Relaxed crystal structures

YbZnGe (P63mc), relaxed in r2SCAN:
{"group": "P6_3mc", "cell": {"a": 4.305, "c": 7.432}, "sites": [["Yb", "2a", 0, 0, 0], ["Zn", "2b", "1/3", "2/3", 0.2248], ["Ge", "2b", "1/3", "2/3", 0.7739]]}

YbInGa (P63mc), relaxed in r2SCAN:
{"group": "P6_3mc", "cell": {"a": 4.662, "c": 7.379}, "sites": [["Yb", "2a", 0, 0, 0], ["In", "2b", "1/3", "2/3", 0.2198], ["Ga", "2b", "1/3", "2/3", 0.811]]}

YbGaSn (P63/mmc), relaxed in BEEF-vdW:
{"group": "P6_3/mmc", "cell": {"a": 4.566, "c": 17.322}, "sites": [["Yb", "2a", 0, 0, 0], ["Yb", "2b", 0, 0, 0.25], ["Ga", "4f", "1/3", "2/3", 0.1655], ["Sn", "4f", "1/3", "2/3", 0.6123]]}

YbMgGa (P-62m), relaxed in r2SCAN:
{"group": "P-62m", "cell": {"a": 7.43, "c": 4.306}, "sites": [["Yb", "3f", 0.5811, 0, 0], ["Mg", "3g", 0.2433, 0, 0.5], ["Ga", "2d", "1/3", "2/3", 0.5], ["Ga", "1a", 0, 0, 0]]}

YbBeSi (P63/mmc), relaxed in BEEF-vdW:
{"group": "P6_3/mmc", "cell": {"a": 3.892, "c": 8.115}, "sites": [["Yb", "2a", 0, 0, 0], ["Be", "2c", "1/3", "2/3", 0.25], ["Si", "2d", "1/3", "2/3", 0.75]]}
